Relaxed structures: Fr2Se

Films of Fr2Se with (110) faces were cut to different thicknesses. Each has the bulk's composition, and bare surfaces. The in-plane lattice was held at the bulk's, and all atoms relaxed.

Fr2Se (Fm-3m), relaxed in PBEsol (VASP):
{"group": "Fm-3m", "cell": {"a": 8.431}, "sites": [["Fr", "8c", 0.25, 0.25, 0.25], ["Se", "4a", 0, 0, 0]]}

Fr2Se (Fm-3m), relaxed in r2SCAN (VASP):
{"group": "Fm-3m", "cell": {"a": 8.599}, "sites": [["Fr", "8c", 0.25, 0.25, 0.25], ["Se", "4a", 0, 0, 0]]}

Fr2Se (Fm-3m), relaxed in GAM (VASP):
{"group": "Fm-3m", "cell": {"a": 8.842}, "sites": [["Fr", "8c", 0.25, 0.25, 0.25], ["Se", "4a", 0, 0, 0]]}

The (110) surface of Fr2Se (Fm-3m), 6.0 Å film, relaxed in HSE06 (VASP):
6
Lattice="6.0803 0 0 0 8.5988 0 0 0 15.9808" pbc="T T F"
Fr 0 2.291 6.352
Fr 0 6.307 6.352
Se 3.04 4.299 6.934
Se 0 0 9.047
Fr 3.04 2.008 9.629
Fr 3.04 6.591 9.629

The (110) surface of Fr2Se (Fm-3m), 6.0 Å film, relaxed in PBEsol (VASP):
6
Lattice="5.9616 0 0 0 8.431 0 0 0 15.9808" pbc="T T F"
Fr 0 2.238 6.356
Fr 0 6.193 6.356
Se 2.981 4.215 6.942
Se 0 0 9.039
Fr 2.981 1.977 9.625
Fr 2.981 6.454 9.625

The (110) surface of Fr2Se (Fm-3m), 6.0 Å film, relaxed in r2SCAN (VASP):
6
Lattice="6.0809 0 0 0 8.5996 0 0 0 15.9808" pbc="T T F"
Fr 0 2.283 6.336
Fr 0 6.316 6.336
Se 3.04 4.3 6.916
Se 0 0 9.065
Fr 3.04 2.016 9.645
Fr 3.04 6.583 9.645

The (110) surface of Fr2Se (Fm-3m), 6.0 Å film, relaxed in GAM (VASP):
6
Lattice="6.2522 0 0 0 8.8419 0 0 0 15.9808" pbc="T T F"
Fr 0 2.361 6.297
Fr 0 6.481 6.297
Se 3.126 4.421 6.938
Se 0 0 9.043
Fr 3.126 2.06 9.684
Fr 3.126 6.782 9.684

The (110) surface of Fr2Se (Fm-3m), 8.9 Å film, relaxed in HSE06 (VASP):
9
Lattice="6.0803 0 0 0 8.5988 0 0 0 18.9616" pbc="T T F"
Fr 0 2.252 6.422
Fr 0 6.346 6.422
Se 3.04 4.299 6.606
Se 0 0 9.481
Fr 3.04 2.104 9.481
Fr 3.04 6.495 9.481
Se 3.04 4.299 12.356
Fr 0 2.252 12.54
Fr 0 6.346 12.54

The (110) surface of Fr2Se (Fm-3m), 8.9 Å film, relaxed in PBEsol (VASP):
9
Lattice="5.9616 0 0 0 8.431 0 0 0 18.9616" pbc="T T F"
Fr 0 2.196 6.476
Fr 0 6.235 6.476
Se 2.981 4.215 6.644
Se 0 0 9.481
Fr 2.981 2.065 9.481
Fr 2.981 6.366 9.481
Se 2.981 4.215 12.318
Fr 0 2.196 12.486
Fr 0 6.235 12.486

The (110) surface of Fr2Se (Fm-3m), 8.9 Å film, relaxed in r2SCAN (VASP):
9
Lattice="6.0809 0 0 0 8.5996 0 0 0 18.9616" pbc="T T F"
Fr 0 2.241 6.418
Fr 0 6.358 6.418
Se 3.04 4.3 6.594
Se 0 0 9.481
Fr 3.04 2.104 9.481
Fr 3.04 6.496 9.481
Se 3.04 4.3 12.368
Fr 0 2.241 12.543
Fr 0 6.358 12.543

The (110) surface of Fr2Se (Fm-3m), 8.9 Å film, relaxed in GAM (VASP):
9
Lattice="6.2522 0 0 0 8.8419 0 0 0 18.9616" pbc="T T F"
Fr 0 2.308 6.311
Fr 0 6.534 6.311
Se 3.126 4.421 6.536
Se 0 0 9.481
Fr 3.126 2.162 9.481
Fr 3.126 6.68 9.481
Se 3.126 4.421 12.425
Fr 0 2.308 12.651
Fr 0 6.534 12.651

The (110) surface of Fr2Se (Fm-3m), 11.9 Å film, relaxed in HSE06 (VASP):
12
Lattice="6.0803 0 0 0 8.5988 0 0 0 21.9425" pbc="T T F"
Fr 0 2.258 6.349
Fr 0 6.341 6.349
Se 3.04 4.299 6.689
Se 0 0 9.242
Fr 3.04 2.125 9.533
Fr 3.04 6.474 9.533
Fr 0 2.175 12.409
Fr 0 6.424 12.409
Se 3.04 4.299 12.7
Se 0 0 15.254
Fr 3.04 2.041 15.593
Fr 3.04 6.557 15.593

The (110) surface of Fr2Se (Fm-3m), 11.9 Å film, relaxed in PBEsol (VASP):
12
Lattice="5.9616 0 0 0 8.431 0 0 0 21.9425" pbc="T T F"
Fr 0 2.207 6.426
Fr 0 6.224 6.426
Se 2.981 4.215 6.753
Se 0 0 9.281
Fr 2.981 2.087 9.569
Fr 2.981 6.343 9.569
Fr 0 2.128 12.373
Fr 0 6.303 12.373
Se 2.981 4.215 12.662
Se 0 0 15.19
Fr 2.981 2.009 15.517
Fr 2.981 6.422 15.517

The (110) surface of Fr2Se (Fm-3m), 11.9 Å film, relaxed in r2SCAN (VASP):
12
Lattice="6.0809 0 0 0 8.5996 0 0 0 21.9425" pbc="T T F"
Fr 0 2.251 6.342
Fr 0 6.349 6.342
Se 3.04 4.3 6.682
Se 0 0 9.25
Fr 3.04 2.122 9.544
Fr 3.04 6.477 9.544
Fr 0 2.177 12.398
Fr 0 6.422 12.398
Se 3.04 4.3 12.693
Se 0 0 15.261
Fr 3.04 2.049 15.601
Fr 3.04 6.551 15.601

The (110) surface of Fr2Se (Fm-3m), 11.9 Å film, relaxed in GAM (VASP):
12
Lattice="6.2522 0 0 0 8.8419 0 0 0 21.9425" pbc="T T F"
Fr 0 2.317 6.199
Fr 0 6.525 6.199
Se 3.126 4.421 6.595
Se 0 0 9.171
Fr 3.126 2.177 9.495
Fr 3.126 6.665 9.495
Fr 0 2.244 12.447
Fr 0 6.598 12.447
Se 3.126 4.421 12.771
Se 0 0 15.348
Fr 3.126 2.104 15.744
Fr 3.126 6.738 15.744

The (110) surface of Fr2Se (Fm-3m), 14.9 Å film, relaxed in HSE06 (VASP):
15
Lattice="6.0803 0 0 0 8.5988 0 0 0 24.9233" pbc="T T F"
Fr 0 2.255 6.344
Fr 0 6.343 6.344
Se 3.04 4.299 6.608
Se 0 0 9.306
Fr 3.04 2.12 9.466
Fr 3.04 6.478 9.466
Fr 0 2.141 12.462
Se 3.04 4.299 12.462
Fr 0 6.458 12.462
Fr 3.04 2.12 15.457
Fr 3.04 6.478 15.457
Se 0 0 15.617
Se 3.04 4.299 18.315
Fr 0 2.255 18.579
Fr 0 6.343 18.579

The (110) surface of Fr2Se (Fm-3m), 14.9 Å film, relaxed in PBEsol (VASP):
15
Lattice="5.9616 0 0 0 8.431 0 0 0 24.9233" pbc="T T F"
Fr 0 2.199 6.446
Fr 0 6.232 6.446
Se 2.981 4.215 6.696
Se 0 0 9.366
Fr 2.981 2.081 9.523
Fr 2.981 6.35 9.523
Fr 0 2.092 12.462
Se 2.981 4.215 12.462
Fr 0 6.339 12.462
Fr 2.981 2.081 15.401
Fr 2.981 6.35 15.401
Se 0 0 15.558
Se 2.981 4.215 18.227
Fr 0 2.199 18.477
Fr 0 6.232 18.477

The (110) surface of Fr2Se (Fm-3m), 14.9 Å film, relaxed in r2SCAN (VASP):
15
Lattice="6.0809 0 0 0 8.5996 0 0 0 24.9233" pbc="T T F"
Fr 0 2.245 6.331
Fr 0 6.355 6.331
Se 3.04 4.3 6.588
Se 0 0 9.308
Fr 3.04 2.12 9.465
Fr 3.04 6.48 9.465
Fr 0 2.14 12.462
Se 3.04 4.3 12.462
Fr 0 6.46 12.462
Fr 3.04 2.12 15.459
Fr 3.04 6.48 15.459
Se 0 0 15.615
Se 3.04 4.3 18.336
Fr 0 2.245 18.592
Fr 0 6.355 18.592

The (110) surface of Fr2Se (Fm-3m), 14.9 Å film, relaxed in GAM (VASP):
15
Lattice="6.2522 0 0 0 8.8419 0 0 0 24.9233" pbc="T T F"
Fr 0 2.311 6.141
Fr 0 6.531 6.141
Se 3.126 4.421 6.453
Se 0 0 9.198
Fr 3.126 2.18 9.376
Fr 3.126 6.662 9.376
Fr 0 2.2 12.462
Se 3.126 4.421 12.462
Fr 0 6.641 12.462
Fr 3.126 2.18 15.547
Fr 3.126 6.662 15.547
Se 0 0 15.726
Se 3.126 4.421 18.471
Fr 0 2.311 18.782
Fr 0 6.531 18.782
